Relaxed structures: Fm-3m CdF2(110) on Pa-3 SrN2O6(110)

4 cells of CdF2(110) on 1 of SrN2O6(110), with [1-10] along [001]; the film is strained by +1.0% and +1.0% in the plane and −1.0% along its normal. The learned potential PET-MAD placed the film on the substrate, for up to three pairs of terminations. DFT then relaxed up to 6 Å on each side of the interface, with the rest of the substrate held and the rest of the film rigid, and the same atoms of each slab alone.

The interface (40 Cd, 80 F, 28 N, 84 O and 14 Sr atoms), relaxed in r2SCAN+rVV10:
246
Lattice="7.684 0 0 0 10.8668 0 0 0 51.2" pbc="T T F"
O 0.9 1.478 6.624
O 1.014 3.648 6.609
N 0.66 2.595 7.121
O 5.483 4.464 7.484
O 2.029 6.679 7.458
O 7.678 2.624 8.22
O 7.231 8.346 8.216
O 4.092 3.133 8.501
N 5.054 3.917 8.51
Sr 0.042 5.324 8.525
N 2.544 7.091 8.508
O 3.641 7.663 8.529
Sr 0 0.117 8.638
N 6.407 8.258 9.16
O 5.633 4.154 9.624
O 1.929 6.908 9.615
O 5.847 9.307 9.596
O 6.136 7.158 9.673
O 2.085 9.839 9.69
O 2.186 1.137 9.765
N 2.64 0.019 10.108
O 5.924 1.325 10.122
O 1.716 4.021 10.159
O 3.62 10.813 10.86
Sr 3.85 2.792 11.141
Sr 3.814 8.134 11.128
N 6.424 1.024 11.226
N 1.194 4.406 11.233
O 0.171 5.118 11.208
O 7.465 0.32 11.263
O 4.018 5.526 11.47
N 5.035 5.48 12.196
O 5.897 1.418 12.279
O 1.699 4.075 12.325
O 5.612 6.539 12.529
O 1.64 9.26 12.529
O 5.477 4.377 12.587
O 1.758 7.095 12.553
O 5.518 9.514 12.815
O 2.098 1.304 12.864
N 1.195 8.15 12.903
O 0.168 8.102 13.631
Sr 0 0 13.929
N 2.646 1.691 13.929
O 3.674 2.418 13.881
Sr 0 5.433 13.929
N 5.037 9.176 13.929
O 4.011 8.449 13.978
O 7.516 2.765 14.228
O 2.166 1.352 15.043
N 6.488 2.717 14.955
O 5.586 9.563 14.995
O 2.098 4.368 15.233
O 6.008 1.603 15.294
O 5.94 3.783 15.342
O 2.166 6.548 15.282
O 6.008 6.798 15.532
N 2.646 5.433 15.62
O 1.744 9.454 15.58
O 3.674 5.385 16.347
Sr 3.842 2.717 16.646
N 6.488 6.46 16.646
Sr 3.842 8.15 16.646
N 1.195 9.841 16.646
O 0.168 10.568 16.598
O 7.516 5.732 16.694
O 4.011 0.048 16.945
N 5.037 0 17.672
O 5.94 6.846 17.712
O 1.676 9.502 17.76
O 1.744 1.651 17.95
O 1.676 3.831 17.998
O 5.518 9.753 18.01
O 5.586 1.066 18.059
O 5.518 4.081 18.249
N 1.195 2.717 18.337
O 2.098 6.737 18.297
O 0.168 2.668 19.064
O 3.674 7.852 19.314
Sr 0 0 19.363
O 4.011 3.015 19.411
N 5.037 3.743 19.363
Sr 0 5.433 19.363
N 2.646 7.124 19.363
O 7.516 8.198 19.661
O 5.586 4.129 20.428
N 6.488 8.15 20.389
O 2.173 6.784 20.469
O 2.149 1.085 20.713
O 6.02 7.045 20.742
O 2.063 9.786 20.691
O 5.934 9.21 20.754
O 6.006 1.339 20.947
O 1.678 4.048 21.107
N 2.626 10.846 21.051
O 3.662 10.797 21.747
Sr 3.857 8.147 22.036
O 7.467 0.27 22.138
N 6.421 0.958 22.066
Sr 3.799 2.725 22.092
O 0.233 5.305 22.116
N 1.2 4.521 22.169
O 4.089 5.575 22.401
O 5.792 1.259 23.1
N 5.1 5.425 23.129
O 1.716 4.209 23.266
O 5.547 4.286 23.338
O 1.727 9.198 23.492
O 5.659 6.429 23.639
O 2.192 1.274 23.71
O 1.904 7.044 23.652
O 5.588 9.368 23.659
N 1.451 8.125 24.056
O 7.402 2.855 24.646
N 2.44 1.85 24.799
O 4.053 8.361 24.815
N 5.1 9.005 24.755
Sr 7.66 10.797 24.846
O 3.328 2.693 24.89
Sr 0.061 5.493 25.081
O 0.677 8.136 25.067
N 6.442 2.766 25.426
O 5.951 1.653 25.725
O 1.713 1.538 25.789
O 5.741 9.309 25.806
O 5.965 3.801 25.964
F 0.58 4.596 27.212
F 7.164 7.054 27.236
F 0.248 10.033 27.232
F 3.286 6.798 27.479
Cd 5.125 8.046 27.607
Cd 1.484 8.225 27.637
F 3.363 9.425 27.635
F 3.502 1.276 27.706
F 3.523 4.027 27.72
Cd 5.205 2.575 27.834
Cd 1.726 2.722 27.773
F 7.344 1.911 27.969
Cd 7.399 5.405 29.34
F 5.61 9.428 29.293
Cd 7.404 0.053 29.383
F 5.623 4.066 29.411
Cd 3.458 5.456 29.401
F 5.422 6.699 29.387
F 1.475 6.796 29.392
Cd 3.497 10.777 29.462
F 5.407 1.193 29.62
F 1.652 1.292 29.562
F 1.577 4.095 29.606
F 1.519 9.474 29.555
F 7.374 1.36 31.348
F 3.592 4.083 31.285
F 3.487 6.795 31.274
F 7.335 6.776 31.293
Cd 5.465 8.128 31.307
F 3.576 9.456 31.287
F 7.316 9.495 31.344
F 3.514 1.36 31.39
Cd 1.605 2.693 31.38
Cd 5.469 2.703 31.36
F 7.348 4.07 31.364
Cd 1.557 8.124 31.357
F 1.603 1.332 33.204
F 5.445 1.332 33.204
F 1.603 4.06 33.202
F 5.445 4.06 33.202
Cd 3.524 5.413 33.203
Cd 7.366 5.413 33.203
F 1.603 6.765 33.204
F 5.445 6.765 33.204
F 1.603 9.493 33.202
F 5.445 9.493 33.202
Cd 3.524 10.846 33.203
Cd 7.366 10.846 33.203
F 3.524 1.343 35.084
F 7.366 1.343 35.084
Cd 1.603 2.696 35.085
Cd 5.445 2.696 35.085
F 3.524 4.049 35.086
F 7.366 4.049 35.086
F 3.524 6.777 35.084
F 7.366 6.777 35.084
Cd 1.603 8.13 35.085
Cd 5.445 8.13 35.085
F 3.524 9.482 35.086
F 7.366 9.482 35.086
F 1.603 1.332 36.968
F 5.445 1.332 36.968
F 1.603 4.06 36.967
F 5.445 4.06 36.967
Cd 3.524 5.413 36.967
Cd 7.366 5.413 36.967
F 1.603 6.765 36.968
F 5.445 6.765 36.968
F 1.603 9.493 36.967
F 5.445 9.493 36.967
Cd 3.524 10.846 36.967
Cd 7.366 10.846 36.967
F 3.524 1.343 38.849
F 7.366 1.343 38.849
Cd 1.603 2.696 38.849
Cd 5.445 2.696 38.849
F 3.524 6.777 38.849
F 7.366 6.777 38.849
Cd 1.603 8.13 38.849
Cd 5.445 8.13 38.849
F 3.524 4.049 38.851
F 7.366 4.049 38.851
F 3.524 9.482 38.851
F 7.366 9.482 38.851
F 1.598 1.335 40.729
F 5.44 1.335 40.729
F 1.602 4.056 40.728
F 5.444 4.056 40.728
Cd 3.521 5.414 40.694
Cd 7.363 5.414 40.694
F 1.598 6.769 40.729
F 5.44 6.769 40.729
F 1.602 9.489 40.728
F 5.444 9.489 40.728
Cd 3.521 10.848 40.694
Cd 7.363 10.848 40.694
F 3.519 1.373 42.556
F 7.361 1.373 42.556
F 3.518 4.021 42.558
F 7.36 4.021 42.558
F 3.519 6.807 42.556
F 7.361 6.807 42.556
F 3.518 9.454 42.558
F 7.36 9.454 42.558
Cd 1.598 2.698 42.695
Cd 5.441 2.698 42.695
Cd 1.598 8.131 42.695
Cd 5.441 8.131 42.695
Cd 3.522 5.413 44.317
Cd 7.364 5.413 44.317
Cd 3.522 10.847 44.317
Cd 7.364 10.847 44.317
F 1.597 1.254 44.51
F 5.439 1.254 44.51
F 1.603 4.141 44.508
F 5.446 4.141 44.508
F 1.597 6.688 44.51
F 5.439 6.688 44.51
F 1.603 9.575 44.508
F 5.446 9.575 44.508

The strained slab of Fm-3m CdF2(110) alone (40 Cd and 80 F atoms), relaxed in r2SCAN+rVV10:
120
Lattice="7.684 0 0 0 10.8668 0 0 0 30.24" pbc="T T F"
F 3.508 1.415 6.654
F 7.351 1.415 6.655
F 3.508 3.963 6.653
F 7.349 3.96 6.655
F 3.51 6.848 6.653
F 7.351 6.848 6.654
F 3.506 9.395 6.655
F 7.349 9.396 6.652
Cd 1.587 2.689 6.835
Cd 5.429 2.688 6.835
Cd 1.587 8.121 6.835
Cd 5.429 8.123 6.834
Cd 3.509 5.406 8.471
Cd 7.35 5.405 8.472
Cd 3.508 10.839 8.472
Cd 7.35 10.839 8.472
F 1.587 1.299 8.589
F 5.43 1.298 8.589
F 1.587 4.079 8.589
F 5.429 4.078 8.588
F 1.588 6.732 8.589
F 5.429 6.733 8.588
F 1.587 9.511 8.588
F 5.428 9.512 8.589
F 3.508 1.337 10.415
F 7.35 1.335 10.415
F 3.508 4.047 10.413
F 7.35 4.046 10.414
F 3.51 6.77 10.416
F 7.352 6.769 10.416
F 3.509 9.481 10.414
F 7.351 9.479 10.414
Cd 1.587 2.69 10.454
Cd 5.429 2.69 10.453
Cd 1.588 8.123 10.454
Cd 5.43 8.123 10.453
F 1.588 1.326 12.298
F 5.43 1.326 12.298
F 1.588 4.054 12.296
F 5.43 4.054 12.296
Cd 3.509 5.407 12.296
Cd 7.351 5.407 12.296
F 1.588 6.76 12.298
F 5.43 6.76 12.298
F 1.588 9.488 12.296
F 5.43 9.488 12.296
Cd 3.509 10.841 12.296
Cd 7.351 10.841 12.296
F 3.509 1.338 14.178
F 7.351 1.338 14.178
Cd 1.588 2.691 14.178
Cd 5.43 2.691 14.178
F 3.509 4.043 14.18
F 7.351 4.043 14.18
F 3.509 6.771 14.178
F 7.351 6.771 14.178
Cd 1.588 8.124 14.178
Cd 5.43 8.124 14.178
F 3.509 9.477 14.18
F 7.351 9.477 14.18
F 1.588 1.326 16.062
F 5.43 1.326 16.062
F 1.588 4.054 16.06
F 5.43 4.054 16.06
Cd 3.509 5.407 16.061
Cd 7.351 5.407 16.061
F 1.588 6.76 16.062
F 5.43 6.76 16.062
F 1.588 9.488 16.06
F 5.43 9.488 16.06
Cd 3.509 10.841 16.061
Cd 7.351 10.841 16.061
F 3.509 1.338 17.943
F 7.351 1.338 17.943
Cd 1.588 2.691 17.943
Cd 5.43 2.691 17.943
F 3.509 4.043 17.944
F 7.351 4.043 17.944
F 3.509 6.771 17.943
F 7.351 6.771 17.943
Cd 1.588 8.124 17.943
Cd 5.43 8.124 17.943
F 3.509 9.477 17.944
F 7.351 9.477 17.944
F 1.583 1.33 19.823
F 5.425 1.33 19.823
F 1.587 4.05 19.821
F 5.429 4.05 19.821
Cd 3.506 5.409 19.787
Cd 7.348 5.409 19.787
F 1.583 6.763 19.823
F 5.425 6.763 19.823
F 1.587 9.484 19.821
F 5.429 9.484 19.821
Cd 3.506 10.842 19.787
Cd 7.348 10.842 19.787
F 3.504 1.368 21.65
F 7.346 1.368 21.65
F 3.504 6.801 21.65
F 7.346 6.801 21.65
F 3.503 4.015 21.651
F 7.345 4.015 21.651
F 3.503 9.449 21.651
F 7.345 9.449 21.651
Cd 1.583 2.692 21.788
Cd 5.425 2.692 21.788
Cd 1.583 8.126 21.788
Cd 5.425 8.126 21.788
Cd 3.507 5.408 23.41
Cd 7.349 5.408 23.41
Cd 3.507 10.841 23.41
Cd 7.349 10.841 23.41
F 1.582 1.249 23.604
F 5.424 1.249 23.604
F 1.588 4.136 23.601
F 5.43 4.136 23.601
F 1.582 6.682 23.604
F 5.424 6.682 23.604
F 1.588 9.569 23.601
F 5.43 9.569 23.601
